Relaxed structures from a DFT study of Si on Hf's site in HfZrO4 (P-1)

They can include metastable forms and reference structures, such as a clean host or a free molecule. Learned potentials proposed many of the starting structures, and made any amorphous part.

A periodic cell (Hf23O96SiZr24), relaxed in r2SCAN:
144
Lattice="4.2063 -10.4216 -5.2528 -4.2767 -10.3946 5.2606 -6.9153 -0.0147 -10.4522" pbc="T T T"
Zr -3.573 -10.621 -14.181
O -2.67 -9.34 -12.744
O -4.402 -11.403 -12.279
O -4.155 -6.151 -12.339
Zr -0.963 -10.2 -11.952
Hf -3.165 -12.816 -11.561
Hf -3.13 -7.727 -11.583
O -4.848 -13.934 -11.23
O -4.875 -8.709 -11.239
O -1.598 -11.702 -10.568
O -6.659 -6.505 -10.586
O -6.64 -1.323 -10.562
O -6.723 -11.701 -10.543
O -2.016 -9.141 -10.284
O -3.876 -6.979 -9.679
O -3.911 -12.16 -9.649
Hf -5.624 -13.251 -9.363
Hf -5.603 -8.04 -9.363
Hf -0.451 -8.04 -9.376
Hf -5.595 -2.831 -9.364
Si -5.108 -18.368 -9.325
Zr -7.805 -15.929 -9.011
Zr -2.696 -5.458 -8.986
Zr -2.656 -15.789 -8.92
Zr -2.712 -10.655 -8.922
Zr -7.86 -10.629 -8.884
Zr -7.81 -5.431 -8.941
O -4.423 -14.763 -8.651
O 0.708 -9.541 -8.667
O -4.406 -4.34 -8.67
O -4.449 -9.556 -8.637
O -6.111 -17.445 -8.311
O -1.124 -11.784 -7.959
O -6.232 -6.571 -7.957
O -1.117 -6.563 -8.009
O -6.282 -11.802 -7.93
O -6.208 -1.406 -7.944
O -6.712 -14.345 -7.713
O -1.613 -14.267 -7.725
O -6.747 -9.053 -7.676
O -1.605 -9.067 -7.709
O -6.723 -3.876 -7.714
O 1.703 -11.316 -7.061
O -3.412 -16.49 -7.024
O -3.433 -11.305 -7.009
O -8.549 -6.115 -7.012
O -3.414 -6.099 -7.05
O -8.552 -11.236 -6.935
Zr -5.121 -4.977 -6.753
Zr -5.11 -15.372 -6.718
Zr -5.156 -10.196 -6.719
Zr -0.016 -10.192 -6.749
Hf -2.275 -18.015 -6.311
Hf -7.388 -12.806 -6.296
Hf -2.234 -12.797 -6.3
Hf -7.349 -7.573 -6.316
Hf -2.244 -7.6 -6.324
O 1.13 -8.67 -6.057
O -3.986 -19.101 -5.998
O -9.073 -13.905 -6.017
O -3.963 -13.884 -6.012
O -3.974 -8.677 -6.021
O -3.933 -3.463 -6.038
O -9.206 -8.527 -5.701
O -5.849 -16.908 -5.432
O -0.703 -16.901 -5.367
O -5.819 -6.48 -5.353
O -0.69 -6.487 -5.365
O -5.826 -11.684 -5.311
O -0.684 -11.692 -5.341
O -6.284 -14.326 -5.089
O -1.151 -14.334 -5.119
O -6.306 -9.125 -5.086
O -1.174 -9.139 -5.102
O -6.236 -3.918 -5.096
O -1.132 -3.922 -5.115
O 2.133 -12.154 -4.46
O 2.103 -6.955 -4.465
O -3.031 -17.339 -4.434
O -8.157 -12.118 -4.403
O -3.016 -12.144 -4.417
O -3.005 -6.935 -4.43
O -2.986 -1.714 -4.449
O -8.032 -6.953 -4.345
Hf 0.426 -13.219 -4.15
Hf 0.413 -8.046 -4.152
Hf -4.735 -13.218 -4.106
Hf -4.71 -8.021 -4.124
Hf -4.677 -2.804 -4.134
Zr -1.829 -15.84 -3.709
Zr -6.962 -10.623 -3.685
Zr -1.817 -10.634 -3.697
Zr -1.785 -5.432 -3.717
O 1.589 -14.734 -3.456
O -3.56 -14.723 -3.421
O -3.549 -9.523 -3.411
O 1.567 -9.546 -3.43
O -3.512 -4.317 -3.425
O -8.747 -9.329 -3.345
O -0.254 -16.969 -2.782
O -0.247 -11.773 -2.727
O -5.384 -11.739 -2.719
O -5.321 -6.551 -2.726
O -0.194 -6.571 -2.742
O -0.749 -19.461 -2.524
O -0.734 -14.251 -2.497
O -5.865 -14.24 -2.475
O -0.732 -9.064 -2.483
O -5.857 -9.044 -2.478
O -0.644 -3.864 -2.499
O -2.58 -16.504 -1.818
O -7.7 -11.27 -1.819
O -2.551 -11.292 -1.784
O -2.507 -6.094 -1.804
Zr 0.958 -5.013 -1.562
Zr -4.276 -15.386 -1.507
Zr 0.837 -15.38 -1.538
Zr -4.261 -10.176 -1.492
Zr 0.86 -10.216 -1.519
Zr -4.221 -4.983 -1.496
Hf -1.375 -18.021 -1.074
Hf -6.503 -12.774 -1.071
Hf -1.364 -12.794 -1.069
Hf -1.331 -7.597 -1.079
Hf -1.312 -2.387 -1.08
O -3.081 -13.871 -0.778
O -3.043 -8.693 -0.761
O -3.031 -3.47 -0.801
O 0.063 -16.78 -0.243
O -4.928 -11.681 -0.089
O -0.462 -19.624 0.046
O -0.279 -14.288 0.13
O -5.379 -9.119 0.137
O -0.27 -9.127 0.15
O -0.211 -3.94 0.102
O -2.142 -12.104 0.84
O -2.092 -6.915 0.795
Hf -3.825 -13.232 1.12
Hf -3.812 -8.002 1.111
Zr -6.042 -10.619 1.557
O -2.621 -14.76 1.788
O -2.595 -9.416 1.955
O -4.455 -11.741 2.542
Zr -3.42 -10.133 3.814

A periodic cell (Hf23O96SiZr24, charge +2), relaxed in r2SCAN:
144
Lattice="4.2063 -10.4216 -5.2528 -4.2767 -10.3946 5.2606 -6.9153 -0.0147 -10.4522" pbc="T T T"
Zr -3.657 -10.715 -14.148
O -2.376 -9.014 -13.067
O -4.192 -6.085 -12.311
O -4.313 -11.291 -12.234
Zr -0.898 -10.24 -11.966
Hf -3.131 -7.642 -11.566
Hf -3.151 -12.822 -11.531
O -4.835 -8.689 -11.276
O -4.863 -13.889 -11.249
O -6.712 -11.68 -10.556
O -1.569 -11.7 -10.571
O -6.673 -6.498 -10.57
O -6.693 -1.294 -10.559
O -2.053 -9.152 -10.375
O -7.065 -19.557 -10.216
O -3.881 -6.956 -9.684
O -3.889 -12.165 -9.634
Si -5.663 -19.076 -9.369
Hf -5.625 -13.218 -9.361
Hf -5.585 -8.027 -9.382
Hf -0.48 -8.03 -9.397
Hf -5.59 -2.834 -9.361
Zr -7.898 -15.808 -9.019
O -5.223 -17.516 -8.923
Zr -7.837 -10.641 -8.931
Zr -2.7 -10.64 -8.935
Zr -7.825 -5.431 -8.917
Zr -2.703 -5.44 -8.948
Zr -2.66 -15.696 -8.825
O -4.448 -14.77 -8.672
O -4.434 -9.544 -8.656
O 0.698 -9.529 -8.67
O -4.442 -4.349 -8.633
O -6.205 -16.901 -8.031
O -1.12 -11.788 -7.954
O -1.142 -6.57 -7.982
O -6.266 -11.76 -7.947
O -6.237 -6.587 -7.937
O -6.242 -1.388 -7.934
O -6.732 -14.26 -7.708
O -1.629 -14.271 -7.727
O -6.739 -9.069 -7.733
O -1.617 -9.062 -7.738
O -6.736 -3.877 -7.691
O -3.452 -16.506 -7.051
O -8.551 -11.264 -6.977
O -3.419 -11.278 -7.006
O 1.705 -11.31 -7.045
O -8.577 -6.149 -6.958
O -3.467 -6.111 -7.034
Zr -0.022 -10.188 -6.751
Zr -5.163 -15.353 -6.701
Zr -5.144 -10.209 -6.737
Zr -5.161 -4.985 -6.734
Hf -7.388 -7.687 -6.4
Hf -2.28 -18.012 -6.31
Hf -7.392 -12.814 -6.296
Hf -2.241 -12.777 -6.29
Hf -2.268 -7.6 -6.321
O -3.993 -19.105 -6.034
O -9.107 -13.884 -6.007
O -3.956 -13.872 -6.026
O 1.185 -8.715 -6.016
O -4.02 -8.645 -6.023
O -3.937 -3.478 -6.033
O -9.066 -8.623 -5.683
O -5.849 -16.895 -5.367
O -0.709 -16.9 -5.351
O -0.706 -6.495 -5.353
O -5.812 -11.7 -5.326
O -0.68 -11.685 -5.331
O -6.17 -6.524 -5.212
O -6.293 -14.332 -5.087
O -1.169 -14.337 -5.123
O -6.327 -9.148 -5.101
O -1.182 -9.129 -5.121
O -6.228 -3.908 -5.085
O -1.139 -3.927 -5.114
O -3.055 -17.341 -4.444
O -8.124 -12.192 -4.39
O 2.113 -12.182 -4.427
O -3.01 -12.14 -4.414
O -3.063 -6.905 -4.44
O 2.087 -6.945 -4.443
O -2.966 -1.722 -4.43
Hf -4.721 -13.228 -4.113
Hf 0.384 -13.243 -4.135
Hf -4.742 -8.03 -4.111
Hf 0.404 -8.032 -4.149
Hf -4.655 -2.792 -4.134
Zr -1.843 -15.841 -3.721
Zr -6.915 -10.679 -3.705
Zr -1.82 -10.623 -3.699
Zr -1.803 -5.433 -3.713
O -8.757 -9.692 -3.472
O -3.57 -14.735 -3.417
O 1.575 -14.749 -3.442
O -3.561 -9.511 -3.414
O 1.591 -9.54 -3.428
O -3.525 -4.316 -3.405
O -0.275 -16.968 -2.771
O -5.353 -11.771 -2.708
O -0.232 -11.764 -2.721
O -0.21 -6.559 -2.733
O -5.333 -6.548 -2.702
O -5.878 -14.258 -2.472
O -0.75 -14.256 -2.499
O -5.876 -9.052 -2.481
O -0.723 -9.053 -2.496
O -0.689 -3.845 -2.493
O -0.732 -19.469 -2.435
O -2.608 -16.521 -1.826
O -7.658 -11.28 -1.777
O -2.547 -11.272 -1.79
O -2.514 -6.093 -1.793
Zr -4.3 -15.385 -1.501
Zr 0.834 -15.375 -1.518
Zr -4.264 -10.174 -1.487
Zr 0.846 -10.186 -1.514
Zr -4.213 -4.994 -1.481
Zr 0.91 -4.994 -1.535
Hf -1.412 -17.948 -1.084
Hf -6.492 -12.795 -1.059
Hf -1.376 -12.786 -1.081
Hf -1.34 -7.591 -1.075
Hf -1.332 -2.402 -1.084
O -3.089 -13.874 -0.785
O -3.051 -8.685 -0.757
O -3.048 -3.468 -0.781
O -0.033 -16.716 -0.225
O -4.931 -11.671 -0.082
O -0.285 -14.235 0.13
O -0.248 -9.119 0.118
O -0.232 -3.935 0.122
O -5.384 -9.108 0.162
O -2.147 -12.097 0.818
O -2.095 -6.92 0.813
Hf -3.852 -13.204 1.105
Hf -3.815 -7.994 1.122
Zr -6.057 -10.604 1.565
O -2.683 -14.716 1.805
O -2.584 -9.423 1.93
O -4.445 -11.728 2.541
Zr -3.372 -10.2 3.734

A periodic cell (Hf23O96SiZr24, charge +4), relaxed in r2SCAN:
144
Lattice="4.2063 -10.4216 -5.2528 -4.2767 -10.3946 5.2606 -6.9153 -0.0147 -10.4522" pbc="T T T"
Zr -3.655 -10.707 -14.142
O -2.531 -9.167 -12.921
O -4.342 -11.317 -12.261
O -4.268 -6.071 -12.248
Zr -0.921 -10.22 -11.927
Hf -3.13 -12.803 -11.545
Hf -3.165 -7.625 -11.518
O -4.86 -13.847 -11.279
O -4.857 -8.7 -11.254
O -6.338 -16.936 -10.621
O -6.701 -11.751 -10.562
O -1.581 -11.677 -10.563
O -6.702 -6.504 -10.566
O -6.746 -1.299 -10.535
O -2.049 -9.126 -10.326
O -6.954 -19.471 -10.158
O -5.152 -17.735 -10.198
O -3.898 -6.94 -9.656
O -3.891 -12.188 -9.629
Hf -5.598 -13.273 -9.392
Hf -5.588 -8.045 -9.387
Hf -0.486 -8.012 -9.377
Hf -5.591 -2.826 -9.35
Si -5.927 -18.728 -8.954
Zr -7.815 -5.398 -8.955
Zr -7.846 -15.829 -8.872
Zr -2.634 -15.694 -8.869
Zr -7.724 -10.711 -8.939
Zr -2.71 -10.64 -8.921
Zr -2.703 -5.42 -8.943
O -4.476 -14.857 -8.729
O -4.437 -9.551 -8.65
O 0.709 -9.487 -8.646
O -4.423 -4.312 -8.628
O -6.345 -17.289 -8.063
O -1.14 -6.549 -7.972
O -6.263 -11.824 -7.945
O -1.122 -11.778 -7.946
O -6.243 -6.603 -7.934
O -6.227 -1.37 -7.936
O -6.719 -9.079 -7.755
O -6.714 -14.325 -7.699
O -1.644 -14.273 -7.738
O -1.617 -9.057 -7.711
O -6.722 -3.855 -7.712
O -3.523 -16.62 -7.187
O -9.278 -8.577 -7.173
O 1.698 -11.312 -7.076
O -3.445 -11.292 -7.015
O -8.562 -11.244 -6.99
O -3.471 -6.108 -7.037
O -8.492 -5.991 -7.017
Zr -0.028 -10.185 -6.752
Zr -5.144 -15.404 -6.726
Zr -5.147 -10.185 -6.727
Zr -5.147 -4.958 -6.728
Hf -7.399 -7.604 -6.492
Hf -2.305 -18.012 -6.316
Hf -7.394 -12.815 -6.27
Hf -2.267 -12.779 -6.296
Hf -2.264 -7.582 -6.314
O -3.989 -19.118 -5.988
O -9.109 -13.864 -5.992
O -3.973 -13.923 -6.034
O -4.011 -8.665 -5.992
O 1.251 -8.719 -6.023
O -3.933 -3.463 -6.028
O -5.861 -16.871 -5.364
O -0.686 -6.488 -5.351
O -0.709 -16.896 -5.326
O -0.71 -11.673 -5.34
O -5.851 -11.646 -5.316
O -6.129 -6.482 -5.247
O -6.313 -14.296 -5.082
O -1.19 -14.332 -5.137
O -6.427 -9.065 -5.143
O -1.12 -9.1 -5.112
O -6.23 -3.874 -5.099
O -1.141 -3.912 -5.125
O -3.085 -17.273 -4.481
O 2.065 -12.136 -4.458
O -3.074 -6.877 -4.455
O -2.996 -1.673 -4.469
O -8.199 -12.069 -4.42
O -3.045 -12.113 -4.439
Hf 0.347 -13.197 -4.158
Hf 0.44 -8.003 -4.153
Hf -4.754 -13.192 -4.11
Hf -4.759 -7.999 -4.122
Hf -4.655 -2.777 -4.132
Zr -1.877 -15.8 -3.703
Zr -6.993 -10.575 -3.712
Zr -1.838 -10.598 -3.707
Zr -1.803 -5.426 -3.72
O 1.579 -14.692 -3.476
O -3.571 -14.688 -3.391
O -3.55 -9.452 -3.383
O 1.618 -9.485 -3.415
O -8.797 -9.282 -3.448
O -3.516 -4.289 -3.396
O -0.183 -6.538 -2.752
O -0.291 -16.923 -2.702
O -5.408 -11.717 -2.728
O -0.253 -11.727 -2.73
O -5.331 -6.528 -2.694
O -5.877 -14.23 -2.471
O -0.75 -14.209 -2.526
O -5.885 -9.029 -2.497
O -0.715 -9.029 -2.504
O -0.695 -3.828 -2.511
O -2.587 -16.53 -1.805
O -2.575 -11.295 -1.817
O -7.714 -11.247 -1.833
O -2.524 -6.116 -1.807
Zr 0.898 -15.298 -1.604
Zr -4.301 -15.375 -1.495
Zr -4.273 -10.164 -1.492
Zr 0.842 -10.187 -1.533
Zr -4.223 -4.989 -1.495
Zr 0.88 -4.973 -1.527
Hf -1.387 -18.008 -1.106
Hf -6.507 -12.757 -1.083
Hf -1.395 -12.781 -1.094
Hf -1.349 -7.599 -1.068
Hf -1.385 -2.414 -1.086
O -3.076 -13.88 -0.76
O -3.07 -3.468 -0.788
O -3.022 -8.741 -0.654
O -4.939 -11.661 -0.091
O -0.277 -14.408 0.089
O -0.251 -9.166 0.115
O -0.239 -3.909 0.107
O -5.4 -9.081 0.151
O -2.018 -17.319 0.75
O -2.161 -12.041 0.812
O -2.131 -6.879 0.813
Hf -3.843 -13.218 1.096
Hf -3.87 -7.897 1.112
Zr -6.077 -10.581 1.541
O -2.634 -14.7 1.831
O -2.466 -9.306 1.989
O -4.441 -11.718 2.53
O -4.929 -9.077 2.783
Zr -3.452 -10.343 3.766

A periodic cell (Hf23O96SiZr24, charge -2), relaxed in r2SCAN:
144
Lattice="4.2063 -10.4216 -5.2528 -4.2767 -10.3946 5.2606 -6.9153 -0.0147 -10.4522" pbc="T T T"
Zr -3.546 -10.572 -14.192
O -2.637 -9.225 -12.775
O -4.37 -11.35 -12.273
O -4.444 -6.195 -12.291
Zr -0.95 -10.173 -12.002
Hf -3.168 -12.798 -11.563
Hf -3.122 -7.608 -11.57
O -4.868 -13.892 -11.248
O -4.877 -8.691 -11.244
O -6.719 -11.677 -10.554
O -1.587 -11.693 -10.588
O -6.717 -6.494 -10.558
O -6.626 -1.33 -10.564
O -2.014 -9.13 -10.293
O -3.894 -6.938 -9.665
O -3.896 -12.155 -9.643
Si -5.163 -18.564 -9.485
Hf -5.629 -13.227 -9.352
Hf -5.602 -8.029 -9.382
Hf -0.466 -8.027 -9.365
Hf -5.592 -2.823 -9.366
Zr -7.834 -15.891 -8.917
Zr -2.731 -15.847 -8.939
Zr -7.852 -10.627 -8.913
Zr -2.695 -10.635 -8.942
Zr -7.834 -5.432 -8.922
Zr -2.682 -5.445 -8.939
O -4.478 -14.789 -8.684
O 0.693 -9.558 -8.681
O -4.422 -9.53 -8.654
O -4.414 -4.339 -8.654
O -1.123 -11.782 -7.968
O -6.247 -11.732 -7.951
O -6.235 -6.559 -7.959
O -6.208 -1.373 -7.952
O -1.103 -6.573 -7.941
O -6.403 -16.813 -7.737
O -1.638 -14.269 -7.734
O -6.759 -14.197 -7.718
O -6.726 -9.05 -7.722
O -1.603 -9.062 -7.709
O -6.731 -3.857 -7.711
O 1.703 -11.292 -7.052
O -3.444 -16.484 -7.022
O -8.575 -11.301 -7.011
O -3.413 -11.279 -7.013
O -8.55 -6.105 -6.98
O -3.407 -6.086 -7.021
Zr -5.219 -15.427 -6.736
Zr -5.146 -10.195 -6.742
Zr -0.019 -10.187 -6.748
Zr -5.135 -4.974 -6.744
Hf -2.291 -18.007 -6.329
Hf -7.402 -12.789 -6.302
Hf -2.266 -12.809 -6.309
Hf -7.328 -7.593 -6.332
Hf -2.234 -7.596 -6.307
O 1.106 -8.639 -6.068
O -3.999 -19.077 -6.02
O -9.099 -13.899 -5.995
O -3.983 -13.858 -6.036
O -3.954 -8.666 -6.033
O -3.943 -3.466 -6.03
O -9.029 -8.733 -5.918
O -0.717 -16.894 -5.367
O -5.77 -6.479 -5.36
O -5.81 -16.905 -5.256
O -5.814 -11.703 -5.336
O -0.688 -11.688 -5.343
O -0.686 -6.473 -5.338
O -6.306 -14.348 -5.095
O -1.161 -14.331 -5.114
O -6.25 -9.153 -5.117
O -1.175 -9.134 -5.1
O -6.267 -3.927 -5.097
O -1.133 -3.922 -5.114
O -3.018 -17.358 -4.423
O -8.132 -12.158 -4.391
O -3.01 -12.15 -4.411
O 2.135 -12.133 -4.443
O -7.966 -7.089 -4.371
O 2.099 -6.958 -4.442
O -2.998 -6.942 -4.41
O -2.983 -1.741 -4.426
Hf -4.73 -13.234 -4.143
Hf 0.425 -13.211 -4.147
Hf -4.716 -8.018 -4.135
Hf 0.412 -8.023 -4.144
Hf -4.705 -2.809 -4.136
Zr -1.832 -15.843 -3.704
Zr -6.926 -10.647 -3.69
Zr -1.814 -10.633 -3.701
Zr -1.804 -5.419 -3.706
O -3.567 -14.735 -3.427
O 1.57 -14.734 -3.446
O -8.633 -9.517 -3.414
O -3.548 -9.531 -3.427
O 1.569 -9.539 -3.447
O -3.539 -4.321 -3.424
O -0.25 -16.961 -2.767
O -5.349 -11.768 -2.714
O -0.241 -11.77 -2.729
O -5.343 -6.552 -2.723
O -0.253 -6.563 -2.734
O -0.767 -19.435 -2.579
O -5.869 -14.251 -2.474
O -0.744 -14.25 -2.491
O -0.73 -9.055 -2.486
O -5.848 -9.046 -2.492
O -0.713 -3.835 -2.499
O -2.586 -16.495 -1.815
O -7.669 -11.285 -1.779
O -2.541 -11.277 -1.785
O -2.533 -6.07 -1.782
Zr -4.276 -15.387 -1.498
Zr 0.822 -15.376 -1.504
Zr -4.27 -10.18 -1.507
Zr 0.876 -10.185 -1.524
Zr -4.254 -4.969 -1.501
Zr 0.883 -4.985 -1.533
Hf -1.369 -18.003 -1.054
Hf -6.504 -12.78 -1.063
Hf -1.361 -12.789 -1.068
Hf -1.354 -7.587 -1.079
Hf -1.326 -2.366 -1.066
O -3.087 -13.862 -0.786
O -3.073 -8.667 -0.794
O -3.051 -3.448 -0.798
O 0.009 -16.731 -0.203
O -0.513 -19.682 -0.072
O -4.937 -11.673 -0.093
O -0.285 -14.257 0.145
O -5.404 -9.122 0.105
O -0.282 -9.114 0.128
O -0.249 -3.927 0.124
O -2.145 -12.105 0.813
O -2.117 -6.923 0.815
Hf -3.837 -13.219 1.117
Hf -3.841 -8.002 1.096
Zr -6.059 -10.61 1.542
O -2.667 -14.713 1.821
O -2.638 -9.472 1.851
O -4.474 -11.739 2.527
Zr -3.423 -10.154 3.742

A periodic cell (Hf23O96SiZr24, charge -1, atomic moments summing to 0.6 μB), relaxed in r2SCAN:
144
Lattice="4.2063 -10.4216 -5.2528 -4.2767 -10.3946 5.2606 -6.9153 -0.0147 -10.4522" pbc="T T T"
Zr -3.556 -10.59 -14.188
O -2.612 -9.209 -12.816
O -4.36 -11.348 -12.267
O -4.381 -6.16 -12.276
Zr -0.965 -10.181 -11.987
Hf -3.169 -12.807 -11.561
Hf -3.111 -7.616 -11.581
O -4.869 -8.689 -11.259
O -4.865 -13.905 -11.249
O -6.824 -16.811 -10.625
O -6.717 -11.694 -10.555
O -1.591 -11.694 -10.587
O -6.707 -6.5 -10.565
O -6.648 -1.333 -10.569
O -2.023 -9.138 -10.305
O -3.885 -6.951 -9.663
Si -5.084 -18.604 -9.561
O -3.899 -12.166 -9.642
Hf -5.631 -13.235 -9.356
Hf -5.591 -8.033 -9.393
Hf -0.469 -8.033 -9.368
Hf -5.596 -2.827 -9.368
Zr -7.81 -15.907 -8.919
Zr -2.725 -15.827 -8.924
Zr -7.852 -10.634 -8.917
Zr -2.701 -10.645 -8.938
Zr -7.831 -5.434 -8.932
Zr -2.685 -5.449 -8.942
O -4.466 -14.781 -8.676
O 0.691 -9.559 -8.679
O -4.432 -9.545 -8.657
O -4.414 -4.335 -8.656
O -1.126 -11.791 -7.965
O -6.221 -6.562 -7.962
O -6.21 -1.373 -7.955
O -6.257 -11.749 -7.946
O -1.107 -6.578 -7.948
O -6.339 -16.888 -7.807
O -1.642 -14.282 -7.735
O -6.756 -14.227 -7.715
O -1.607 -9.068 -7.712
O -6.732 -9.049 -7.723
O -6.729 -3.86 -7.713
O 1.703 -11.304 -7.054
O -3.44 -16.489 -7.022
O -8.57 -11.283 -6.996
O -3.42 -11.287 -7.011
O -8.538 -6.111 -6.993
O -3.413 -6.088 -7.02
Zr -5.216 -15.436 -6.741
Zr -5.148 -10.2 -6.742
Zr -0.019 -10.192 -6.746
Zr -5.131 -4.969 -6.746
Hf -7.297 -7.579 -6.361
Hf -2.289 -18.014 -6.32
Hf -7.401 -12.797 -6.303
Hf -2.267 -12.816 -6.305
Hf -2.238 -7.601 -6.31
O 1.138 -8.664 -6.056
O -4.003 -19.085 -6.026
O -9.103 -13.887 -6.001
O -3.985 -13.874 -6.033
O -3.969 -8.665 -6.033
O -3.945 -3.461 -6.035
O -9.046 -8.702 -5.913
O -0.712 -16.902 -5.359
O -5.818 -16.905 -5.275
O -5.819 -11.698 -5.328
O -0.69 -11.694 -5.342
O -5.814 -6.48 -5.345
O -0.684 -6.484 -5.341
O -6.309 -14.346 -5.096
O -1.164 -14.34 -5.113
O -6.275 -9.142 -5.111
O -1.169 -9.138 -5.105
O -6.261 -3.927 -5.095
O -1.136 -3.927 -5.119
O -3.022 -17.364 -4.419
O -3.013 -12.157 -4.412
O -8.144 -12.141 -4.397
O 2.131 -12.145 -4.442
O -8.062 -7.048 -4.378
O 2.119 -6.965 -4.437
O -3.004 -6.943 -4.414
O -2.988 -1.736 -4.438
Hf -4.726 -13.246 -4.14
Hf 0.421 -13.221 -4.144
Hf -4.712 -8.026 -4.128
Hf 0.418 -8.03 -4.147
Hf -4.7 -2.812 -4.134
Zr -1.829 -15.851 -3.698
Zr -6.921 -10.656 -3.694
Zr -1.812 -10.64 -3.703
Zr -1.801 -5.424 -3.709
O -3.563 -14.746 -3.422
O 1.572 -14.744 -3.445
O -8.678 -9.473 -3.433
O -3.55 -9.537 -3.427
O 1.573 -9.548 -3.446
O -3.536 -4.323 -3.424
O -0.244 -16.975 -2.752
O -5.36 -11.767 -2.721
O -0.241 -11.776 -2.727
O -5.348 -6.561 -2.724
O -0.238 -6.567 -2.735
O -0.766 -19.454 -2.549
O -5.866 -14.252 -2.475
O -0.737 -14.261 -2.489
O -5.855 -9.053 -2.489
O -0.727 -9.06 -2.492
O -0.708 -3.844 -2.503
O -2.567 -16.5 -1.797
O -7.682 -11.272 -1.802
O -2.541 -11.285 -1.786
O -2.53 -6.079 -1.788
Zr -4.273 -15.395 -1.497
Zr 0.829 -15.394 -1.502
Zr -4.265 -10.184 -1.503
Zr 0.875 -10.193 -1.525
Zr -4.251 -4.98 -1.499
Zr 0.894 -4.99 -1.54
Hf -6.506 -12.779 -1.07
Hf -1.361 -12.799 -1.071
Hf -1.35 -7.594 -1.083
Hf -1.335 -2.384 -1.07
Hf -1.353 -18.012 -1.044
O -3.087 -13.868 -0.787
O -3.069 -8.675 -0.789
O -3.054 -3.462 -0.795
O -4.939 -11.678 -0.097
O -0.413 -19.643 -0.01
O -0.281 -14.291 0.137
O -5.399 -9.126 0.118
O -0.274 -9.126 0.123
O -0.244 -3.933 0.118
O -2.139 -12.116 0.818
O -2.11 -6.931 0.812
Hf -3.832 -13.233 1.113
Hf -3.834 -8.008 1.101
Zr -6.064 -10.617 1.54
O -2.66 -14.728 1.816
O -2.634 -9.477 1.864
O -4.471 -11.745 2.526
Zr -3.436 -10.189 3.734
